Relaxed structures: amorphous Si65Al19B16 oxynitride with 65% N

A learned potential made each cell by melting and quenching, and DFT then relaxed it at 0 K.

A cell of the glass, with its volume free (Al8B7N39O20Si28), relaxed in r2SCAN+rVV10:
102
Lattice="10.3679 0 0 0 10.3679 0 0 0 10.3679" pbc="T T T"
B 2.623 9.567 0.117
O 3.846 9.872 0.15
O 8.873 10.253 0.176
N 8.387 3.329 0.413
N 1.385 9.212 0.427
Si 4.42 3.442 0.452
O 0.688 1.739 0.562
O 3.907 1.959 0.662
Si 9.199 6.024 0.736
Al 0.074 0.174 0.824
Si 3.598 6.028 1.094
Al 10.013 2.916 1.244
O 5.845 3.67 1.153
Si 6.49 6.993 1.193
O 3.43 4.422 1.257
Si 4.391 0.627 1.381
N 10.29 4.775 1.38
N 7.645 5.749 1.393
Si 7.342 4.059 1.561
N 5.944 0.331 1.681
N 2.132 6.586 1.707
Si 1.375 8.093 1.704
N 10.115 7.291 1.859
N 4.999 6.601 2.018
N 7.382 8.213 2.185
Si 0.753 5.82 2.373
N 9.968 9.852 2.543
N 3.315 0.47 2.736
Si 6.588 9.65 2.712
N 9.307 1.901 2.756
Si 9.019 8.355 2.78
B 9.031 0.536 2.929
O 1.947 3.081 3.291
N 7.53 3.874 3.321
N 2.085 8.608 3.258
O 5.113 8.751 3.532
Si 2.712 1.741 3.729
Si 5.05 6.97 3.701
N 7.853 10.316 3.707
Si 3.545 9.53 3.83
Si 8.743 2.857 4.009
N 1.095 5.864 4.086
O 8.924 6.047 4.118
Si 7.601 5.253 4.295
O 9.559 8.244 4.349
Si 2.133 7.232 4.386
Al 0.57 9.472 4.418
O 1.385 0.942 4.601
Al 1.319 4.057 4.601
N 3.69 6.651 4.628
N 4.025 2.055 4.723
O 9.972 3.687 4.669
N 6.283 6.274 4.671
Si 7.985 0.431 5.345
O 8.087 2.051 5.285
Al 10.089 6.76 5.27
N 3.59 9.78 5.489
N 1.365 8.116 5.625
N 9.892 0.103 5.749
B 0.526 1.271 5.673
B 4.023 3.018 5.749
Al 4.912 0.915 5.919
N 2.791 3.957 5.959
O 7.698 4.857 6.107
N 6.551 10.304 6.137
Al 3.579 5.694 6.222
Si 6.504 6.103 6.412
N 0.624 2.287 6.673
N 5.068 2.774 6.714
Si 2.938 8.636 6.762
N 9.786 5.853 6.94
B 8.992 4.657 7.012
N 5.131 5.507 7.239
N 2.781 6.875 7.347
N 7.068 7.439 7.254
Si 6.25 9.077 7.303
Si 2.044 3.167 7.392
Si 0.042 9.917 7.395
B 9.832 2.205 7.611
N 4.599 8.679 7.615
O 9.875 8.436 7.742
N 1.795 9.814 7.679
B 2.364 0.665 7.944
N 9.094 3.432 7.875
Si 5.362 3.906 7.942
N 2.819 1.859 8.097
N 9.575 0.867 8.185
Si 10.001 6.896 8.301
O 1.859 4.446 8.391
O 6.801 4.201 8.647
Si 2.284 6.033 8.734
Al 4.718 7.105 8.655
N 7.305 9.376 8.662
O 7.256 1.67 9.039
Si 7.442 7.675 8.989
Si 8.184 0.339 9.171
Si 7.917 3.16 9.174
O 4.422 3.75 9.246
O 0.901 6.669 9.272
N 8.825 6.767 9.538
N 3.524 6.399 9.825
N 6.125 7.252 9.938

A cell of the glass, with its volume free (Al8B7N37O21Si27), relaxed in r2SCAN+rVV10:
100
Lattice="10.4458 0 0 0 10.4458 0 0 0 10.4458" pbc="T T T"
O 0.79 2.201 0.136
B 10.25 3.291 0.23
Si 3.126 5.48 0.232
N 5.727 7.581 0.231
Si 9.318 8.772 0.621
O 3.759 1.722 0.687
N 4.544 9.639 0.678
B 3.665 0.273 0.789
O 2.315 0.153 1.148
Al 2.096 2.237 1.344
N 2.322 4.252 1.435
N 0.018 9.907 1.359
O 0.544 6.058 1.541
N 7.358 3.245 1.68
N 10.261 3.667 1.691
O 3.706 6.307 1.657
Al 4.776 8.06 1.777
B 1.396 9.763 1.782
O 4.742 3.982 2.018
O 6.8 5.815 2.007
B 0.868 4.764 2.062
N 8.849 7.952 2.059
Si 8.808 3.703 2.4
Si 6.25 4.307 2.5
Si 3.475 4.896 2.591
Si 7.447 7.266 2.658
O 6.247 8.398 2.845
N 1.646 8.917 2.894
O 2.017 1.813 3.072
Al 10.242 8.623 3.114
O 1.066 4.923 3.466
O 4.196 8.101 3.595
N 8.865 4.587 3.784
N 6.256 4.159 4.155
O 3.462 5.104 4.153
Si 2.767 8.717 4.151
N 7.339 6.918 4.314
Si 2.837 1.438 4.356
Si 10.4 4.638 4.571
Si 7.502 5.228 4.615
Si 5.781 7.799 4.629
N 3.306 10.328 4.824
N 10.181 8.454 4.943
O 3.602 2.612 5.053
O 0.266 3.13 5.103
N 2.314 7.374 5.155
O 8.087 10.135 5.17
N 5.858 1.281 5.259
Al 5.317 3.076 5.367
Si 3.455 6.083 5.516
N 5.117 6.478 5.544
O 8.301 2.3 5.636
N 10.211 5.821 5.756
Si 0.704 7.327 5.802
Si 4.778 0.088 5.872
Si 7.369 0.967 5.897
N 5.537 8.982 5.997
Si 9.401 9.555 5.954
Si 9.847 2.177 6.076
N 10.34 0.53 6.191
N 7.725 5.189 6.277
B 9.001 5.742 6.618
Si 6.085 5.625 6.767
N 5.308 4.103 6.95
N 2.963 5.511 7.072
O 2.213 1.165 7.151
N 0.893 7.745 7.438
N 4.516 0.803 7.501
N 8.869 8.884 7.511
N 7.392 0.71 7.623
Si 0.694 1.011 7.648
O 10.341 2.501 7.615
Si 5.31 8.257 7.632
B 3.352 1.621 7.746
Si 3.891 4.323 7.895
N 9.104 6.209 7.968
N 6.092 6.771 8.007
O 3.752 8.204 8.021
Al 2.455 7.039 8.085
Si 9.883 7.719 8.262
Si 5.922 0.848 8.489
N 3.379 2.821 8.52
Si 7.864 9.767 8.569
N 6.046 9.463 8.899
O 0.479 0.179 8.963
Si 8.842 5.077 9.13
N 6.116 2.044 9.728
N 7.359 4.594 9.675
N 4.415 4.837 9.71
Al 5.997 6.047 9.695
N 2.066 6.383 9.786
N 10.254 4.606 9.859
Al 4.488 2.893 9.98
N 9.965 7.567 9.981
N 8.513 9.949 10.122
B 5.478 8.91 10.225
O 8.979 2.398 10.276
Al 10.014 0.727 10.36
Si 7.4 2.977 10.362
Si 0.49 6.186 10.384

A cell of the glass, with its volume free (Al8B6N38O20Si28), relaxed in r2SCAN+rVV10:
100
Lattice="10.3738 0 0 0 10.3738 0 0 0 10.3738" pbc="T T T"
N 9.475 8.165 0.024
Si 2.95 6.173 0.15
N 7.318 9.978 0.108
O 8.068 4.872 0.187
N 1.937 7.608 0.245
Si 9.757 4.898 0.488
B 5.511 7.32 0.611
N 2.266 4.68 0.843
N 7.813 2.27 0.855
N 4.818 0.812 0.961
Si 9.506 1.949 0.981
N 4.416 6.431 1.02
O 10.356 3.429 1.06
Si 6.074 10.023 1.221
O 5.436 8.532 1.269
B 9.598 8.176 1.521
Al 7.208 3.797 1.564
O 10.202 5.856 1.691
Si 1.973 8.453 1.767
O 2.523 10.004 1.791
O 2.647 2.214 1.881
Si 1.709 3.513 1.879
Si 3.518 0.852 2.172
N 0.366 8.712 2.211
N 10.129 1.374 2.372
O 5.74 4.046 2.352
B 3.976 6.634 2.445
N 8.493 7.605 2.401
O 6.786 10.247 2.642
O 8.203 4.712 2.779
Si 9.201 6.164 2.948
N 2.879 7.505 2.877
Al 0.26 10.215 3.272
O 1.034 3.704 3.365
Al 7.704 8.872 3.442
O 4.223 0.593 3.562
N 4.428 6.005 3.672
Si 0.134 2.291 3.775
Si 5.367 4.561 3.835
O 9.032 9.889 4.059
Al 5.79 0.178 4.157
N 1.132 1.123 4.391
O 4.414 3.424 4.492
Si 8.397 4.422 4.496
N 9.706 5.57 4.475
Si 3.303 7.096 4.557
O 6.628 1.6 4.663
N 9.102 2.837 4.672
N 6.431 8.863 4.68
N 6.753 4.769 4.992
Al 1.026 4.996 5.306
Si 7.935 1.851 5.538
B 5.732 7.98 5.487
N 4.248 8.124 5.524
N 1.969 6.623 5.634
Si 9.263 9.566 5.678
N 0.599 9.441 5.756
Si 1.431 0.515 5.932
Si 3.867 3.641 6.01
N 2.213 3.692 5.998
N 9.027 7.906 5.96
O 3.022 0.215 6.189
Al 0.512 7.735 6.182
N 8.232 0.376 6.389
O 4.443 5.191 6.368
Si 6.056 5.402 6.535
N 6.36 7.06 6.5
O 7.579 2.926 6.713
Si 3.97 9.362 6.699
O 0.104 4.72 6.935
O 5.463 10.066 6.909
O 4.834 2.744 7.034
N 0.594 1.371 7.148
Si 7.876 7.565 7.101
Al 1.117 3.092 7.264
Si 6.956 10.356 7.513
Al 2.601 6.805 7.588
Si 6.31 2.896 7.737
N 0.683 7.255 8.023
N 3.21 8.525 7.973
Si 10.076 5.83 8.104
N 6.375 4.611 8.196
N 8.444 6.311 8.183
N 7.639 8.909 8.164
N 6.745 1.418 8.585
Si 0.683 1.122 8.843
B 2.692 9.643 8.769
N 2.854 5.516 8.919
N 3.587 0.334 9.051
N 1.559 2.703 9.064
N 1.274 9.848 9.143
Si 7.243 5.682 9.234
N 0.181 5.011 9.463
Si 0.668 8.26 9.531
Si 1.819 4.27 9.563
N 9.578 1.24 9.786
Si 7.824 8.48 9.805
Si 7.814 1.168 9.899
B 4.242 0.646 10.089
N 6.64 7.097 10.073

A cell of the glass, with its volume free (Al8B7N37O21Si27), relaxed in r2SCAN+rVV10:
100
Lattice="10.4211 0 0 0 10.4211 0 0 0 10.4211" pbc="T T T"
Si 1.849 3.029 0.006
Si 3.97 9.474 0.185
N 0.321 9.124 0.433
O 8.926 3.85 0.465
O 6.059 6.368 0.846
Al 1.167 0.285 0.879
N 7.3 1.568 0.858
Si 0.73 7.522 0.945
N 9.812 6.419 1.072
O 4.179 8.156 1.061
O 3.129 0.119 1.244
Si 7.56 10.394 1.221
O 2.555 3.205 1.547
O 4.734 4.053 1.731
Si 5.517 7.629 1.864
N 6.634 8.901 2.075
Al 6.082 5.213 2.281
B 3.554 3.681 2.375
N 8.791 10.045 2.381
N 0.62 0.822 2.479
N 1.662 7.57 2.461
O 7.775 5.092 2.616
Si 9.167 5.932 2.671
O 5.073 0.952 2.847
Si 3.586 0.349 2.91
B 9.797 0.439 3.011
B 2.613 8.348 3.015
N 5.096 6.536 3.085
N 0.1 5.133 3.309
Si 7.915 8.841 3.258
B 1.291 1.667 3.399
N 3.473 9.2 3.596
O 3.522 3.833 3.717
N 8.815 7.374 3.663
O 7.113 1.555 3.839
N 2.646 1.333 3.852
Al 1.42 6.345 3.912
B 5.844 1.095 4.019
N 0.98 2.881 4.06
O 9.616 0.85 4.328
B 0.301 4.099 4.273
Si 2.596 2.837 4.687
Si 4.781 6.512 4.764
N 7.626 9.471 4.796
Si 8.107 0.701 4.863
N 3.015 6.437 5.087
O 5.904 5.26 5.191
Al 4.489 9.373 5.224
N 5.364 0.619 5.282
Si 9.404 7.461 5.291
N 0.564 6.976 5.402
N 5.396 7.841 5.514
O 0.283 4.467 5.619
O 9.662 8.936 6.065
Al 6.875 8.519 6.179
N 2.685 3.235 6.309
O 8.183 4.052 6.275
Si 7.109 5.261 6.262
N 7.923 1.42 6.383
Si 1.884 6.733 6.404
N 8.085 6.807 6.493
Si 6.261 0.916 6.788
Si 1.192 3.919 6.84
O 3.815 9.463 6.774
Si 8.739 2.716 7.173
Si 10.411 9.003 7.445
N 0.054 2.74 7.538
N 6.581 9.785 7.517
N 5.373 2.176 7.614
N 1.748 5.464 7.614
N 1.591 8.308 7.602
N 2.179 0.942 7.694
Al 3.499 2.303 7.7
O 6.294 4.976 7.719
Si 2.697 9.81 7.761
Si 6.342 3.359 8.35
Si 8.289 6.883 8.289
Si 0.709 1.382 8.446
N 10.176 10.365 8.404
O 9.45 8.089 8.54
N 7.909 2.781 8.644
N 6.785 7.415 8.885
O 9.053 5.619 8.959
B 2.004 8.144 9.114
Si 6.635 9.18 9.072
Si 2.188 5.549 9.289
N 3.201 3 9.401
N 2.88 9.219 9.366
Al 5.845 5.923 9.534
O 3.914 5.541 9.637
Si 9.526 9.436 9.732
N 1.659 7.058 9.942
O 5.377 9.848 9.948
N 6.175 3.968 9.965
N 0.907 1.655 10.14
N 1.05 4.52 10.112
N 7.94 9.603 10.124
Si 7.69 2.869 10.387
Al 4.418 3.873 10.379
Si 9.829 5.082 10.358

A cell of the glass, with its volume free (Al8B7N39O20Si28), relaxed in r2SCAN+rVV10:
102
Lattice="10.6099 0 0 0 10.6099 0 0 0 10.6099" pbc="T T T"
Si 1.965 0.34 0.224
Si 7.249 0.267 0.249
B 3.7 7.637 0.459
O 2.024 4.416 0.934
N 4.047 6.371 0.979
O 2.963 8.702 0.989
N 8.696 5.834 1.561
N 7.919 3.086 1.686
Si 2.929 5.403 1.835
N 7.559 0.388 1.942
N 2.033 0.05 2.06
O 7.271 8.384 2.087
B 2.651 9.316 2.136
Si 7.809 4.575 2.351
N 6.419 5.658 2.412
O 1.719 6.365 2.401
Si 7.636 6.886 2.446
Si 8.247 1.733 2.708
N 9.978 1.431 2.886
N 3.825 4.507 2.935
Si 7.149 9.756 2.987
Al 0.294 10.327 3.134
B 0.384 2.26 3.239
N 0.114 8.468 3.307
O 2.727 8.63 3.288
Si 1.57 7.516 3.499
N 1.621 2.632 3.568
Si 5.17 5.346 3.557
Si 2.357 1.017 3.677
N 5.626 9.73 3.69
O 8.477 4.46 3.902
N 8.413 6.926 4.012
O 7.486 1.956 4.085
O 8.448 9.634 4.064
N 3.864 1.514 4.26
Al 3.293 3.377 4.258
N 4.553 6.777 4.344
Si 9.354 8.316 4.261
B 8.997 5.674 4.353
O 1.308 0.123 4.521
N 5.954 4.296 4.648
Si 5.086 8.362 4.694
Si 4.848 0.241 4.843
O 10.149 5.551 5.013
N 1.851 6.773 5.055
Al 7.507 3.322 5.197
N 3.904 9.466 5.365
Si 3.461 6.218 5.622
B 5.204 4.107 5.817
N 3.743 4.501 5.81
O 10.103 8.125 5.843
Si 0.428 6.57 5.87
N 6.271 8.256 5.899
N 5.973 0.572 6.129
O 8.971 2.748 6.095
O 9.671 0.024 6.462
N 6.211 3.488 6.825
Si 3.346 8.998 6.883
N 3.594 7.25 6.996
B 7.013 7.602 6.966
Si 10.609 9.437 7.001
Si 6.082 9.611 6.992
Si 9.142 1.503 7.085
Si 6.177 1.827 7.291
N 7.551 6.293 7.28
O 0.121 6.173 7.365
N 1.677 9.249 7.385
O 7.681 1.391 7.861
N 7.304 8.728 7.888
N 4.585 9.67 7.883
Al 9.125 6.922 8.043
Al 6.417 4.998 8.071
O 10.365 1.637 8.154
O 4.951 1.753 8.336
N 10.104 8.645 8.493
Si 3.672 6.772 8.647
N 4.83 5.553 8.843
Si 1.242 8.476 8.966
Al 0.65 5.624 9.083
N 1.085 3.88 9.166
N 1.942 6.928 9.205
Si 0.051 2.537 9.464
N 9.595 6.119 9.585
Si 4.597 9.633 9.596
Al 7.363 8.703 9.688
N 4.191 8.004 9.774
B 9.971 9.649 9.757
Si 4.718 1.736 9.93
O 9.137 2.777 10.033
N 7.104 4.601 10.032
N 0.839 9.751 10.135
N 3.643 0.357 10.243
N 8.68 10.009 10.204
O 3.794 3.02 10.335
N 6.455 1.797 10.442
Si 2.173 3.322 10.383
O 7.089 7.048 10.369
N 6.086 9.782 10.362
Si 8.292 5.849 10.503
Al 5.533 5.871 10.514
N 1.241 1.858 10.568
Si 7.61 3.048 10.585

A cell of the glass, with its volume free (Al8B7N37O21Si27), relaxed in r2SCAN+rVV10:
100
Lattice="10.4386 0 0 0 10.4386 0 0 0 10.4386" pbc="T T T"
N 6.243 9.262 0.022
Si 1.019 7.686 0.13
N 8.743 0.22 0.596
O 0.227 9.12 0.605
O 4.822 0.883 0.695
Si 9.099 1.895 0.666
N 9.626 5.523 0.899
Al 2.044 9.931 0.967
O 0.259 1.864 1.168
O 4.506 6.673 1.172
B 5.378 4.278 1.258
Al 7.722 6.007 1.251
B 9.564 9.695 1.312
N 1.669 6.774 1.413
Si 5.323 9.92 1.373
O 6.527 4.75 1.793
N 3.698 9.209 1.785
O 8.386 2.716 1.871
O 4.364 3.61 1.912
Si 3.283 7.397 1.858
Si 0.546 5.564 1.982
N 1.441 4.125 2.3
O 7.528 7.385 2.365
Si 0.915 2.491 2.559
N 9.337 9.359 2.666
Si 3.044 3.69 2.828
N 1.436 9.572 2.785
N 6.316 9.935 2.858
N 2.464 2.024 3.113
Si 7.658 8.8 3.088
O 10.346 6.157 3.345
B 0.202 9.122 3.336
Si 8.669 2.822 3.457
Si 2.984 9.201 3.469
N 3.406 7.481 3.581
O 10.196 2.338 3.698
B 3.375 1.345 4.019
N 3.627 4.515 4.232
Al 5.912 0.805 4.262
N 7.362 2.037 4.284
N 8.234 4.23 4.343
N 4.541 2.078 4.385
B 4.62 3.49 4.628
B 7.014 3.468 4.607
N 3.491 10.383 4.582
N 0.154 8.45 4.655
Si 3.474 6.202 4.76
Si 0.351 6.738 4.773
O 7.856 8.574 4.799
N 5.845 3.965 5.193
N 1.898 6.301 5.367
Si 9.365 9.135 5.585
O 9.276 0.272 5.707
N 10.087 5.583 5.936
Al 8.082 1.483 5.981
Si 8.642 4.664 5.984
N 4.729 6.481 5.962
O 6.467 0.483 6.068
Si 1.218 5.181 6.4
Si 5.81 5.187 6.353
Al 7.52 7.557 6.393
N 7.391 5.758 6.494
Al 3.201 10.222 6.451
N 8.666 3.05 6.811
N 9.147 8.171 6.924
O 1.827 0.629 7.034
N 3.155 8.507 7.09
N 2.032 4.164 7.259
Si 4.532 7.597 7.263
N 6.256 8.487 7.476
Si 6.042 10.277 7.547
O 5.132 4.564 7.677
N 4.468 0.13 8.069
Si 9.413 3.045 8.367
Si 9.734 8.42 8.448
N 7.301 0.541 8.55
Si 1.135 0.679 8.49
O 0.04 9.865 8.52
O 9.462 4.678 8.592
N 0.506 2.284 8.697
Si 1.84 3.472 8.749
Al 3.273 9.139 8.837
O 5.949 2.462 8.942
Si 4.807 3.653 8.952
N 4.691 7.322 8.986
B 7.174 1.913 9.059
N 3.361 2.828 9.123
N 0.123 7.114 9.251
Si 6.414 7.951 9.295
O 8.32 8.614 9.341
Al 3.955 1.189 9.589
N 8.388 2.488 9.65
N 2.316 0.28 9.726
Si 10.276 5.445 9.743
O 1.273 4.64 9.813
Si 7.678 10.021 9.923
N 6.867 6.555 10.105
Si 5.196 6.195 10.201
O 2.435 8.319 10.157
N 5.038 4.566 10.301
